Relaxed crystal structures

InAl2N3 (Cmc21), relaxed in HSE06:
{"group": "Cmc2_1", "cell": {"a": 3.229, "b": 17.113, "c": 5.149}, "sites": [["In", "4a", 0, 0.7841, 0], ["Al", "4a", 0, 0.1037, 0.003], ["Al", "4a", 0, 0.4504, 0.002], ["N", "4a", 0, 0.7907, 0.4141], ["N", "4a", 0, 0.0964, 0.3744], ["N", "4a", 0, 0.445, 0.3765]]}
